Relaxed structures: Im-3m Mo(110) on Pm-3m TmTl(110)

8 cells of Mo(110) on 3 of TmTl(110), with [001] along [1-11]; the film is strained by +2.0% and +2.0% in the plane and −1.4% along its normal. The learned potential PET-MAD placed the film on the substrate, for up to three pairs of terminations. DFT then relaxed up to 6 Å on each side of the interface, with the rest of the substrate held and the rest of the film rigid, and the same atoms of each slab alone.

The interface (Mo48Tl15Tm15), relaxed in r2SCAN+rVV10:
78
Lattice="3.7073 5.243 0 -7.4147 5.243 0 0 0 38.4" pbc="T T F"
Tl -1.862 2.63 7.054
Tl 1.846 2.63 7.054
Tl -1.862 7.873 7.054
Tm -0.008 0.01 7.153
Tm -3.715 5.253 7.153
Tm -0.008 5.253 7.153
Tm -3.711 2.627 9.88
Tm -0.004 2.627 9.88
Tl -5.563 5.252 9.861
Tl -1.856 5.252 9.861
Tl 1.852 5.252 9.861
Tm -3.711 7.87 9.88
Tm 0 0 12.558
Tl -1.854 2.622 12.558
Tl 1.854 2.622 12.558
Tm -3.707 5.243 12.558
Tm 0 5.243 12.558
Tl -1.854 7.864 12.558
Tl -5.584 4.98 15.15
Tl 1.886 5.028 15.137
Tl -1.877 4.992 15.2
Tm 0.022 2.418 15.301
Tm -3.735 7.621 15.302
Tm -0.02 7.619 15.27
Tm 0.206 5.05 17.94
Tl -1.656 2.403 17.965
Tm -3.891 4.666 17.951
Tl -2.038 7.301 17.974
Tl -5.547 7.473 17.991
Tm -3.694 10.11 17.951
Mo -0.01 3.43 20.43
Mo -6.409 6.103 20.448
Mo 1.864 6.077 20.425
Mo -3.652 6.214 20.436
Mo -4.657 8.793 20.45
Mo -1.819 8.82 20.433
Mo -2.76 3.5 20.46
Mo -0.91 6.144 20.462
Mo -0.898 2.196 22.58
Mo -4.608 4.831 22.6
Mo -1.833 4.819 22.584
Mo 0.942 4.806 22.595
Mo -5.54 7.441 22.59
Mo -2.767 7.443 22.586
Mo 0.02 7.439 22.588
Mo -3.688 10.062 22.606
Mo -2.758 3.505 24.773
Mo 0.015 3.499 24.77
Mo -6.468 6.127 24.777
Mo -3.682 6.135 24.772
Mo -0.909 6.126 24.773
Mo 1.867 6.123 24.778
Mo -4.615 8.752 24.777
Mo -1.828 8.755 24.779
Mo -0.907 2.195 26.961
Mo -4.614 4.816 26.961
Mo -1.834 4.816 26.961
Mo 0.947 4.816 26.961
Mo -5.541 7.438 26.961
Mo -2.761 7.438 26.961
Mo 0.02 7.438 26.961
Mo -3.687 10.059 26.961
Mo -2.76 3.505 29.168
Mo 0.02 3.505 29.168
Mo -6.468 6.127 29.168
Mo -3.687 6.127 29.168
Mo -0.907 6.127 29.168
Mo 1.874 6.127 29.168
Mo -4.614 8.748 29.168
Mo -1.834 8.748 29.168
Mo -0.907 2.198 31.233
Mo -4.614 4.819 31.233
Mo -1.834 4.819 31.233
Mo 0.947 4.819 31.233
Mo -5.541 7.441 31.233
Mo -2.76 7.441 31.233
Mo 0.02 7.441 31.233
Mo -3.687 10.062 31.233

The strained slab of Im-3m Mo(110) alone (Mo48), relaxed in r2SCAN+rVV10:
48
Lattice="3.7073 5.243 0 -7.4147 5.243 0 0 0 24" pbc="T T F"
Mo -2.761 3.472 6.628
Mo 0.019 3.472 6.628
Mo -6.469 6.093 6.628
Mo -3.688 6.093 6.628
Mo -0.908 6.094 6.628
Mo 1.873 6.093 6.628
Mo -4.615 8.715 6.628
Mo -1.835 8.715 6.628
Mo -0.907 2.161 8.701
Mo -4.615 4.783 8.701
Mo -1.834 4.783 8.701
Mo 0.946 4.783 8.701
Mo -5.542 7.404 8.701
Mo -2.761 7.404 8.701
Mo 0.019 7.404 8.701
Mo -3.688 10.026 8.701
Mo -2.761 3.472 10.897
Mo 0.019 3.472 10.897
Mo -6.469 6.093 10.897
Mo -3.688 6.093 10.897
Mo -0.908 6.093 10.897
Mo 1.873 6.093 10.897
Mo -4.615 8.715 10.897
Mo -1.835 8.715 10.897
Mo -0.907 2.161 13.084
Mo -4.615 4.783 13.084
Mo -1.834 4.783 13.084
Mo 0.946 4.783 13.084
Mo -5.542 7.404 13.084
Mo -2.761 7.404 13.084
Mo 0.019 7.404 13.084
Mo -3.688 10.026 13.084
Mo -2.761 3.472 15.29
Mo 0.02 3.472 15.29
Mo -6.468 6.093 15.29
Mo -3.688 6.093 15.29
Mo -0.907 6.093 15.29
Mo 1.873 6.093 15.29
Mo -4.615 8.715 15.29
Mo -1.834 8.715 15.29
Mo -0.907 2.164 17.356
Mo -4.615 4.786 17.356
Mo -1.834 4.786 17.356
Mo 0.946 4.786 17.356
Mo -5.542 7.407 17.356
Mo -2.761 7.407 17.356
Mo 0.02 7.407 17.356
Mo -3.688 10.029 17.356
